Relaxed surfaces of LaLuSe3 (Cmcm)

Miller indices refer to the conventional cell with roughly a = 4.1 Å, b = 13.5 Å, c = 10.0 Å. A slab's termination, or an adsorbate's site, needn't be the most stable one. Unless it was free, the lattice is the bulk crystal's, which may come from another functional.

A (011) slab (6 La, 6 Lu and 18 Se atoms), relaxed in r2SCAN+rVV10 with the first 10 atoms held:
30
Lattice="4.0563 0 0 0 16.4208 0 0 0 26.7622" pbc="T T F"
Se 2.028 6.253 11.779
Se 0 9.72 12.051
Se 0 13.731 12.738
La 2.028 3.28 13.402
Lu 0 7.358 13.381
La 2.028 11.436 13.36
Lu 2.028 15.568 13.381
Se 0 0.984 14.024
Se 0 4.995 14.711
Se 2.028 8.463 14.983
Se 2.028 4.569 7.947
Se 0 0.695 7.956
Se 2.028 8.553 8.751
Lu 2.028 2.142 9.168
La 0 5.999 9.428
Lu 0 10.271 9.43
Se 2.028 12.31 9.486
La 0 14.714 9.661
Se 2.028 16.38 10.879
Se 0 3.233 11.024
Se 0 11.483 15.738
Se 2.028 14.756 15.883
La 0 0.002 17.101
Se 2.028 2.405 17.276
Lu 0 4.444 17.333
La 0 8.717 17.334
Lu 2.028 12.573 17.594
Se 2.028 6.162 18.012
Se 2.028 10.146 18.815
Se 0 14.02 18.807

A (130) slab (8 La, 8 Lu and 24 Se atoms), relaxed in r2SCAN+rVV10:
40
Lattice="8.9234 0 0 0 9.9608 0 0 0 26.0028" pbc="T T F"
Se 8.756 7.471 7.488
La 5.838 7.471 8.102
Se 3.327 5.566 8.369
Se 3.327 9.375 8.369
Lu 0.6 5.135 8.703
Lu 0.6 9.806 8.703
Se 6.797 0.489 8.778
Se 6.797 4.491 8.778
Se 1.395 2.49 9.061
La 4.418 2.49 9.219
La 3.036 7.471 10.786
Se 5.986 7.471 10.955
Se 0.589 5.599 11.357
Se 0.589 9.342 11.357
Lu 6.761 0.021 11.52
Lu 6.761 4.96 11.52
Se 4.051 0.647 11.727
Se 4.051 4.333 11.727
La 1.608 2.49 12.123
Se 7.588 2.49 12.235
Se 3.214 7.471 13.768
La 0.27 7.471 13.88
Se 6.751 5.628 14.276
Se 6.751 9.314 14.276
Lu 4.04 5.001 14.482
Lu 4.04 9.94 14.482
Se 1.289 0.619 14.646
Se 1.289 4.362 14.646
Se 4.816 2.49 15.048
La 7.765 2.49 15.216
La 6.384 7.471 16.783
Se 0.483 7.471 16.941
Se 4.004 5.469 17.225
Se 4.004 9.472 17.225
Lu 1.278 0.155 17.3
Lu 1.278 4.826 17.3
Se 7.475 0.586 17.634
Se 7.475 4.395 17.634
La 4.964 2.49 17.901
Se 2.046 2.49 18.514

A (023) slab (8 La, 8 Lu and 24 Se atoms), relaxed in r2SCAN+rVV10 with the first 13 atoms held:
40
Lattice="4.0563 0 0 2.0282 21.9699 0 0 0 28.0329" pbc="T T F"
La 4.056 7.567 11.805
Lu 2.028 3.56 12.56
La 2.028 21.522 13.316
Se 4.056 15.532 13.739
Se 4.056 11.462 13.786
Se 4.056 4.936 13.937
Lu 2.028 17.454 14.04
Se 2.028 8.002 14.144
Se 2.028 1.476 14.294
Se 4.056 19.376 14.341
La 2.028 13.385 14.764
Lu 4.056 9.378 15.52
La 2.028 5.37 16.275
Se 2.028 21.841 7.75
Se 4.056 3.798 7.94
Lu 2.028 5.792 8.306
Se 4.056 18.062 8.435
Se 4.056 7.569 8.572
La 2.028 1.635 8.906
Lu 2.028 19.733 9.372
La 4.056 16.036 10.498
Se 2.028 9.882 10.836
Se 2.028 13.658 10.841
Se 2.028 5.642 10.951
Se 4.056 21.058 11.032
Lu 4.056 11.662 11.095
Se 4.056 2.115 11.33
Se 2.028 17.857 11.462
Se 2.028 17.178 16.679
Lu 2.028 1.364 16.942
Se 2.028 10.821 16.878
Se 4.056 14.134 17.082
Se 4.056 7.254 17.307
Se 2.028 21.369 17.331
Se 4.056 3.162 17.436
La 4.056 19.061 17.504
La 4.056 11.888 18.849
Lu 2.028 15.506 18.816
Se 4.056 17.075 19.754
Se 2.028 13.222 20.372

A (001) slab (8 La, 8 Lu and 24 Se atoms), relaxed in r2SCAN+rVV10:
40
Lattice="4.0563 0 0 0 13.0548 0 0 0 35.5615" pbc="T T F"
Se 2.028 5.379 7.697
La 0 3.529 8.435
Se 2.028 1.329 9.025
Se 0 8.416 9.82
Lu 2.028 6.72 10.15
Lu 0 12.935 10.367
Se 2.028 11.243 10.978
Se 0 4.689 11.067
Se 0 1.227 12.667
La 0 9.573 12.708
Se 2.028 7.39 12.83
La 2.028 3.419 12.997
Se 2.028 11.185 14.606
Se 0 4.734 14.862
Lu 0 13.03 15.149
Lu 2.028 6.618 15.403
Se 2.028 1.847 15.833
Se 0 8.436 15.939
Se 0 12.037 17.682
La 0 3.351 17.758
La 2.028 9.878 17.804
Se 2.028 5.509 17.88
Se 2.028 1.909 19.623
Se 0 8.375 19.729
Lu 0 0.091 20.159
Lu 2.028 6.502 20.413
Se 2.028 11.261 20.7
Se 0 4.657 20.956
La 0 9.946 22.565
Se 0 0.863 22.732
La 2.028 3.046 22.854
Se 2.028 7.755 22.895
Se 2.028 11.216 24.495
Se 0 4.715 24.583
Lu 2.028 6.407 25.195
Lu 0 0.193 25.412
Se 2.028 1.889 25.742
Se 0 7.856 26.536
La 2.028 10.057 27.127
Se 0 11.907 27.865
